Relaxed structures from a DFT study of CH3CCH adsorbed on Si-terminated MnP-type RhSi(011) (axes b < a < c)

They can include metastable forms and reference structures, such as a clean host or a free molecule. Learned potentials proposed many of the starting structures, and made any amorphous part.

A slab (C3H4Rh48Si48), relaxed in rev-vdW-DF2 with the first 48 atoms held:
103
Lattice="13.2151 0 0 -5.5688 11.9845 0 0 0 22.5" pbc="T T F"
Si 12.645 1.027 6
Si 5.431 1.414 6
Si 7.949 4.023 6
Si 0.735 4.41 6
Si 3.253 7.019 6
Si 9.255 7.406 6
Si -1.443 10.016 6
Si 4.559 10.403 6
Rh 10.353 0.718 6.726
Rh 1.421 2.201 6.726
Rh 5.657 3.714 6.726
Rh 9.94 5.197 6.726
Rh 0.961 6.71 6.726
Rh 5.244 8.194 6.726
Rh -3.735 9.707 6.726
Rh 0.548 11.19 6.726
Rh 3.475 0.243 6.992
Rh 7.711 1.756 6.992
Rh -1.221 3.239 6.992
Rh 3.015 4.752 6.992
Rh 7.298 6.235 6.992
Rh -1.681 7.748 6.992
Rh 2.602 9.231 6.992
Rh 6.838 10.744 6.992
Si 3.701 2.543 7.718
Si 9.702 2.93 7.718
Si -0.995 5.539 7.718
Si 5.006 5.926 7.718
Si 7.524 8.535 7.718
Si 0.31 8.922 7.718
Si 2.828 11.531 7.718
Si -4.386 11.918 7.718
Si 0.161 2.173 8.795
Si 6.162 2.559 8.795
Si 8.68 5.169 8.795
Si 1.466 5.556 8.795
Si 3.984 8.165 8.795
Si -3.23 8.552 8.795
Si -0.712 11.161 8.795
Si 5.289 11.548 8.795
Rh 6.848 0.35 9.521
Rh 11.084 1.863 9.521
Rh 2.152 3.346 9.521
Rh 6.388 4.859 9.521
Rh -2.544 6.343 9.521
Rh 1.692 7.856 9.521
Rh 5.975 9.339 9.521
Rh -3.004 10.852 9.521
Rh 4.237 1.405 9.749
Rh 8.437 2.921 9.729
Rh -0.471 4.389 9.733
Rh 3.745 5.931 9.688
Rh 8.037 7.38 9.743
Rh -0.952 8.916 9.73
Rh 3.353 10.382 9.736
Rh 7.577 11.915 9.742
Si 4.453 3.726 10.434
Si 9.131 0.709 10.475
Si 1.932 1.086 10.537
Si 10.446 4.079 10.473
Si -0.274 6.701 10.466
Si 5.748 7.056 10.507
Si 8.253 9.695 10.483
Si 1.06 10.062 10.476
Si 5.601 0.402 11.646
Si 2.306 6.783 11.64
Si 11.74 0.792 11.68
Si 0.935 3.421 11.697
Si 6.925 3.782 11.681
Si 9.387 6.44 11.674
Si 4.745 9.423 11.675
Si -2.404 9.79 11.668
Rh 2.989 4.564 12.08
Rh 7.704 1.553 12.237
Rh -1.703 7.561 12.238
Rh 3.285 0.133 12.275
Rh -1.387 3.162 12.257
Rh 7.089 6.11 12.294
Rh 2.437 9.145 12.259
Rh 6.842 10.559 12.264
Rh 4.97 2.525 12.411
Rh 9.204 4.141 12.475
Rh 0.304 5.622 12.474
Rh 4.514 7.129 12.512
Rh 8.825 8.621 12.499
Rh -0.164 10.133 12.495
Rh 4.15 11.613 12.486
Rh 0.748 1.201 12.58
Si 9.932 1.939 13.014
Si -2.01 5.332 13.022
Si 0.532 7.919 13.028
Si 1.844 11.317 13.043
Si 6.522 8.296 13.058
Si -4.151 10.933 13.092
Si 2.731 2.464 13.32
Si 5.077 4.881 13.264
C 5.118 3.441 14.481
C 4.09 2.486 14.641
H 6.042 3.267 15.052
H 3.582 0.528 15.44
C 4.256 1.371 15.644
H 5.291 0.991 15.661
H 4.023 1.755 16.651

A slab (C3H4Rh48Si48), relaxed in rev-vdW-DF2 with the first 48 atoms held:
103
Lattice="13.2151 0 0 -5.5688 11.9845 0 0 0 22.5" pbc="T T F"
Si 12.645 1.027 6
Si 5.431 1.414 6
Si 7.949 4.023 6
Si 0.735 4.41 6
Si 3.253 7.019 6
Si 9.255 7.406 6
Si -1.443 10.016 6
Si 4.559 10.403 6
Rh 10.353 0.718 6.726
Rh 1.421 2.201 6.726
Rh 5.657 3.714 6.726
Rh 9.94 5.197 6.726
Rh 0.961 6.71 6.726
Rh 5.244 8.194 6.726
Rh -3.735 9.707 6.726
Rh 0.548 11.19 6.726
Rh 3.475 0.243 6.992
Rh 7.711 1.756 6.992
Rh -1.221 3.239 6.992
Rh 3.015 4.752 6.992
Rh 7.298 6.235 6.992
Rh -1.681 7.748 6.992
Rh 2.602 9.231 6.992
Rh 6.838 10.744 6.992
Si 3.701 2.543 7.718
Si 9.702 2.93 7.718
Si -0.995 5.539 7.718
Si 5.006 5.926 7.718
Si 7.524 8.535 7.718
Si 0.31 8.922 7.718
Si 2.828 11.531 7.718
Si -4.386 11.918 7.718
Si 0.161 2.173 8.795
Si 6.162 2.559 8.795
Si 8.68 5.169 8.795
Si 1.466 5.556 8.795
Si 3.984 8.165 8.795
Si -3.23 8.552 8.795
Si -0.712 11.161 8.795
Si 5.289 11.548 8.795
Rh 6.848 0.35 9.521
Rh 11.084 1.863 9.521
Rh 2.152 3.346 9.521
Rh 6.388 4.859 9.521
Rh -2.544 6.343 9.521
Rh 1.692 7.856 9.521
Rh 5.975 9.339 9.521
Rh -3.004 10.852 9.521
Rh 4.222 1.391 9.744
Rh 8.441 2.92 9.728
Rh -0.472 4.391 9.736
Rh 3.753 5.922 9.744
Rh 8.044 7.373 9.714
Rh -0.952 8.911 9.727
Rh 3.352 10.381 9.733
Rh 7.561 11.909 9.749
Si 8.256 9.711 10.431
Si 9.116 0.712 10.465
Si 1.955 1.063 10.48
Si 4.431 3.704 10.488
Si 10.453 4.067 10.486
Si -0.261 6.699 10.476
Si 5.767 7.07 10.503
Si 1.05 10.072 10.479
Si 11.692 0.815 11.623
Si 9.436 6.394 11.645
Si 5.583 0.452 11.676
Si 0.93 3.454 11.668
Si 7.008 3.788 11.672
Si 2.335 6.781 11.677
Si 4.761 9.404 11.659
Si -2.411 9.79 11.682
Rh -1.687 7.56 12.234
Rh 6.799 10.594 12.232
Rh 3.279 0.129 12.312
Rh 7.703 1.568 12.253
Rh -1.372 3.157 12.274
Rh 3.02 4.569 12.277
Rh 7.135 6.141 12.281
Rh 8.834 8.572 12.326
Rh 2.444 9.152 12.25
Rh 0.715 1.156 12.436
Rh 5.011 2.631 12.503
Rh 9.243 4.141 12.512
Rh 0.323 5.632 12.496
Rh 4.569 7.176 12.514
Rh -0.166 10.144 12.502
Rh 4.137 11.616 12.463
Si 9.934 1.93 13.042
Si -1.974 5.332 13.047
Si 0.545 7.935 13.027
Si 1.834 11.323 13.028
Si 2.706 2.318 13.062
Si 5.248 4.938 13.065
Si 6.629 8.31 13.258
Si -4.18 10.822 13.25
C 6.546 9.833 14.351
C 7.544 10.832 14.449
H 5.594 10.053 14.859
H 0.219 0.933 15.017
C 12.853 0.048 15.327
H 11.786 0.325 15.344
H 7.593 11.788 16.358

A slab (C3H4Rh48Si48), relaxed in rev-vdW-DF2 with the first 48 atoms held:
103
Lattice="13.2151 0 0 -5.5688 11.9845 0 0 0 22.5" pbc="T T F"
Si 12.645 1.027 6
Si 5.431 1.414 6
Si 7.949 4.023 6
Si 0.735 4.41 6
Si 3.253 7.019 6
Si 9.255 7.406 6
Si -1.443 10.016 6
Si 4.559 10.403 6
Rh 10.353 0.718 6.726
Rh 1.421 2.201 6.726
Rh 5.657 3.714 6.726
Rh 9.94 5.197 6.726
Rh 0.961 6.71 6.726
Rh 5.244 8.194 6.726
Rh -3.735 9.707 6.726
Rh 0.548 11.19 6.726
Rh 3.475 0.243 6.992
Rh 7.711 1.756 6.992
Rh -1.221 3.239 6.992
Rh 3.015 4.752 6.992
Rh 7.298 6.235 6.992
Rh -1.681 7.748 6.992
Rh 2.602 9.231 6.992
Rh 6.838 10.744 6.992
Si 3.701 2.543 7.718
Si 9.702 2.93 7.718
Si -0.995 5.539 7.718
Si 5.006 5.926 7.718
Si 7.524 8.535 7.718
Si 0.31 8.922 7.718
Si 2.828 11.531 7.718
Si -4.386 11.918 7.718
Si 0.161 2.173 8.795
Si 6.162 2.559 8.795
Si 8.68 5.169 8.795
Si 1.466 5.556 8.795
Si 3.984 8.165 8.795
Si -3.23 8.552 8.795
Si -0.712 11.161 8.795
Si 5.289 11.548 8.795
Rh 6.848 0.35 9.521
Rh 11.084 1.863 9.521
Rh 2.152 3.346 9.521
Rh 6.388 4.859 9.521
Rh -2.544 6.343 9.521
Rh 1.692 7.856 9.521
Rh 5.975 9.339 9.521
Rh -3.004 10.852 9.521
Rh 4.213 1.387 9.743
Rh 8.44 2.924 9.729
Rh -0.47 4.39 9.736
Rh 3.755 5.925 9.744
Rh 8.058 7.396 9.748
Rh -0.955 8.915 9.728
Rh 3.352 10.382 9.732
Rh 7.569 11.922 9.688
Si 8.279 9.714 10.438
Si 9.117 0.709 10.466
Si 1.925 1.063 10.508
Si 4.43 3.703 10.484
Si 10.45 4.071 10.476
Si -0.26 6.702 10.473
Si 5.76 7.075 10.539
Si 1.054 10.072 10.473
Si 11.697 0.794 11.639
Si 9.423 6.404 11.649
Si 5.564 0.451 11.674
Si 0.922 3.432 11.675
Si 6.988 3.804 11.669
Si 2.345 6.785 11.678
Si 4.757 9.417 11.695
Si -2.473 9.779 11.685
Rh 6.811 10.56 12.076
Rh 7.689 1.571 12.238
Rh -1.686 7.548 12.231
Rh 3.267 0.123 12.297
Rh -1.387 3.155 12.258
Rh 3.019 4.569 12.264
Rh 7.112 6.133 12.293
Rh 2.436 9.157 12.255
Rh 8.793 8.525 12.428
Rh 0.69 1.139 12.512
Rh 5.004 2.634 12.501
Rh 9.228 4.144 12.494
Rh 0.326 5.623 12.485
Rh -0.189 10.135 12.475
Rh 4.127 11.617 12.475
Rh 4.567 7.195 12.575
Si 9.923 1.93 13.027
Si -1.98 5.327 13.034
Si 0.539 7.934 13.012
Si 1.813 11.326 13.02
Si 2.7 2.306 13.059
Si 5.241 4.944 13.095
Si 6.542 8.457 13.308
Si -4.324 10.876 13.27
C -4.272 9.457 14.543
C 7.884 8.529 14.614
H -2.165 9.75 14.992
H 8.015 7.675 15.296
C -3.064 9.295 15.436
H -2.851 8.237 15.652
H -3.253 9.815 16.391

A slab (C3H4Rh48Si48), relaxed in rev-vdW-DF2 with the first 48 atoms held:
103
Lattice="13.2151 0 0 -5.5688 11.9845 0 0 0 22.5" pbc="T T F"
Si 12.645 1.027 6
Si 5.431 1.414 6
Si 7.949 4.023 6
Si 0.735 4.41 6
Si 3.253 7.019 6
Si 9.255 7.406 6
Si -1.443 10.016 6
Si 4.559 10.403 6
Rh 10.353 0.718 6.726
Rh 1.421 2.201 6.726
Rh 5.657 3.714 6.726
Rh 9.94 5.197 6.726
Rh 0.961 6.71 6.726
Rh 5.244 8.194 6.726
Rh -3.735 9.707 6.726
Rh 0.548 11.19 6.726
Rh 3.475 0.243 6.992
Rh 7.711 1.756 6.992
Rh -1.221 3.239 6.992
Rh 3.015 4.752 6.992
Rh 7.298 6.235 6.992
Rh -1.681 7.748 6.992
Rh 2.602 9.231 6.992
Rh 6.838 10.744 6.992
Si 3.701 2.543 7.718
Si 9.702 2.93 7.718
Si -0.995 5.539 7.718
Si 5.006 5.926 7.718
Si 7.524 8.535 7.718
Si 0.31 8.922 7.718
Si 2.828 11.531 7.718
Si -4.386 11.918 7.718
Si 0.161 2.173 8.795
Si 6.162 2.559 8.795
Si 8.68 5.169 8.795
Si 1.466 5.556 8.795
Si 3.984 8.165 8.795
Si -3.23 8.552 8.795
Si -0.712 11.161 8.795
Si 5.289 11.548 8.795
Rh 6.848 0.35 9.521
Rh 11.084 1.863 9.521
Rh 2.152 3.346 9.521
Rh 6.388 4.859 9.521
Rh -2.544 6.343 9.521
Rh 1.692 7.856 9.521
Rh 5.975 9.339 9.521
Rh -3.004 10.852 9.521
Rh 4.232 1.398 9.713
Rh 8.441 2.921 9.732
Rh -0.47 4.387 9.723
Rh 3.745 5.918 9.72
Rh 8.044 7.388 9.732
Rh -0.952 8.911 9.732
Rh 3.35 10.382 9.732
Rh 7.59 11.941 9.785
Si 9.115 0.705 10.475
Si 1.96 1.104 10.476
Si 4.427 3.706 10.473
Si 10.449 4.082 10.475
Si -0.267 6.695 10.476
Si 5.751 7.071 10.485
Si 8.252 9.696 10.494
Si 1.056 10.067 10.479
Si 5.596 0.443 11.654
Si 11.657 0.758 11.656
Si 0.962 3.409 11.694
Si 6.998 3.789 11.67
Si 9.43 6.455 11.665
Si 2.315 6.776 11.658
Si 4.736 9.44 11.67
Si -2.397 9.777 11.668
Rh 3.283 0.172 12.204
Rh 7.693 1.571 12.247
Rh -1.39 3.152 12.236
Rh 3.02 4.569 12.219
Rh 7.13 6.15 12.263
Rh -1.681 7.562 12.253
Rh 2.434 9.149 12.263
Rh 6.82 10.535 12.275
Rh 0.609 1.121 12.512
Rh 5.006 2.611 12.465
Rh 9.23 4.159 12.494
Rh 0.323 5.614 12.484
Rh 4.535 7.146 12.499
Rh 8.839 8.625 12.51
Rh -0.171 10.143 12.491
Rh 4.118 11.616 12.501
Si 9.907 1.949 13.022
Si -1.978 5.327 13.018
Si 0.543 7.924 13.036
Si 1.817 11.324 13.042
Si 5.216 4.918 13.058
Si 6.527 8.318 13.056
Si -4.141 10.937 13.077
Si 2.766 2.334 13.268
C 0.723 1.726 14.531
C 1.887 2.289 14.887
H 12.356 0.42 15.225
H 11.951 2.141 15.212
C -0.448 1.424 15.41
H 2.152 2.628 15.894
H -0.154 1.505 16.47

A slab (C3H4Rh48Si48), relaxed in rev-vdW-DF2 with the first 48 atoms held:
103
Lattice="13.2151 0 0 -5.5688 11.9845 0 0 0 22.5" pbc="T T F"
Si 12.645 1.027 6
Si 5.431 1.414 6
Si 7.949 4.023 6
Si 0.735 4.41 6
Si 3.253 7.019 6
Si 9.255 7.406 6
Si -1.443 10.016 6
Si 4.559 10.403 6
Rh 10.353 0.718 6.726
Rh 1.421 2.201 6.726
Rh 5.657 3.714 6.726
Rh 9.94 5.197 6.726
Rh 0.961 6.71 6.726
Rh 5.244 8.194 6.726
Rh -3.735 9.707 6.726
Rh 0.548 11.19 6.726
Rh 3.475 0.243 6.992
Rh 7.711 1.756 6.992
Rh -1.221 3.239 6.992
Rh 3.015 4.752 6.992
Rh 7.298 6.235 6.992
Rh -1.681 7.748 6.992
Rh 2.602 9.231 6.992
Rh 6.838 10.744 6.992
Si 3.701 2.543 7.718
Si 9.702 2.93 7.718
Si -0.995 5.539 7.718
Si 5.006 5.926 7.718
Si 7.524 8.535 7.718
Si 0.31 8.922 7.718
Si 2.828 11.531 7.718
Si -4.386 11.918 7.718
Si 0.161 2.173 8.795
Si 6.162 2.559 8.795
Si 8.68 5.169 8.795
Si 1.466 5.556 8.795
Si 3.984 8.165 8.795
Si -3.23 8.552 8.795
Si -0.712 11.161 8.795
Si 5.289 11.548 8.795
Rh 6.848 0.35 9.521
Rh 11.084 1.863 9.521
Rh 2.152 3.346 9.521
Rh 6.388 4.859 9.521
Rh -2.544 6.343 9.521
Rh 1.692 7.856 9.521
Rh 5.975 9.339 9.521
Rh -3.004 10.852 9.521
Rh 4.223 1.394 9.736
Rh 8.44 2.917 9.733
Rh -0.472 4.391 9.733
Rh 3.753 5.923 9.743
Rh -0.953 8.913 9.73
Rh 3.352 10.382 9.733
Rh 7.565 11.916 9.74
Rh 8.063 7.401 9.751
Si 8.25 9.726 10.444
Si 9.124 0.704 10.479
Si 1.944 1.076 10.476
Si 4.428 3.703 10.487
Si 10.453 4.069 10.475
Si -0.271 6.7 10.48
Si 5.762 7.079 10.481
Si 1.054 10.071 10.478
Si 5.611 0.455 11.667
Si 11.701 0.769 11.652
Si 0.925 3.453 11.669
Si 7.003 3.769 11.667
Si 9.428 6.403 11.652
Si 2.298 6.771 11.661
Si 4.76 9.403 11.67
Si -2.424 9.794 11.68
Rh 7.112 6.13 12.237
Rh -1.699 7.565 12.247
Rh 6.816 10.521 12.207
Rh 3.317 0.152 12.27
Rh 7.713 1.562 12.265
Rh -1.377 3.147 12.254
Rh 3.013 4.565 12.267
Rh 2.438 9.143 12.251
Rh 8.793 8.569 12.402
Rh 0.706 1.141 12.461
Rh 5.012 2.627 12.501
Rh 9.238 4.138 12.497
Rh 0.31 5.629 12.502
Rh 4.521 7.142 12.483
Rh -0.168 10.145 12.494
Rh 4.145 11.604 12.488
Si 9.943 1.925 13.038
Si -1.984 5.324 13.037
Si 0.533 7.938 13.033
Si 1.836 11.313 13.039
Si 2.702 2.322 13.053
Si 5.242 4.927 13.071
Si -4.138 10.964 13.215
Si 6.487 8.247 13.264
C 8.523 9.614 14.345
C 7.022 9.708 14.268
H 6.453 10.262 15.026
H -2.929 8.852 15.341
H 8.819 7.844 15.544
C -4.022 8.88 15.466
H -4.251 9.384 16.425
